Relaxed structures from a DFT study of gaseous GeEtCl2; name: dichloro(ethyl)germanium

They can include metastable forms and fragments. An ion may have rearranged or come apart. Learned potentials proposed many of the starting structures.

The neutral form of GeEtCl2 (2 C, 2 Cl, 1 Ge and 5 H atoms, doublet), relaxed in ωB97X-D3(BJ):
10
pbc="F F F"
Ge 1.602 -0.237 0.696
C -0.982 0.266 -0.517
C -0.297 -0.702 0.447
H -0.943 1.291 -0.143
H -2.032 -0.009 -0.643
H -0.507 0.246 -1.5
H -0.32 -1.73 0.08
H -0.756 -0.684 1.438
Cl 1.694 1.807 1.392
Cl 2.54 -0.249 -1.25

The cation of GeEtCl2 (2 C, 2 Cl, 1 Ge and 5 H atoms, charge +1, singlet), relaxed in ωB97X-D3(BJ):
10
pbc="F F F"
Ge 0.904 0.521 1.164
C -1.08 -0.442 -0.686
C 0.396 -0.057 -0.598
H -1.323 -1.274 -0.024
H -1.734 0.397 -0.448
H -1.293 -0.754 -1.71
H 1.079 -0.881 -0.828
H 0.67 0.777 -1.254
Cl 2.818 1.08 1.665
Cl -0.436 0.634 2.72

The anion of GeEtCl2 (2 C, 2 Cl, 1 Ge and 5 H atoms, charge -1, singlet), relaxed in ωB97X-D3(BJ):
10
pbc="F F F"
Ge -0.113 -0.94 1.71
C 0.109 0.497 -0.978
C -0.689 0.405 0.318
H -0.29 1.259 -1.661
H 1.153 0.743 -0.766
H 0.102 -0.464 -1.499
H -1.74 0.161 0.108
H -0.689 1.371 0.842
Cl 0.033 -2.725 0.23
Cl 2.124 -0.307 1.696
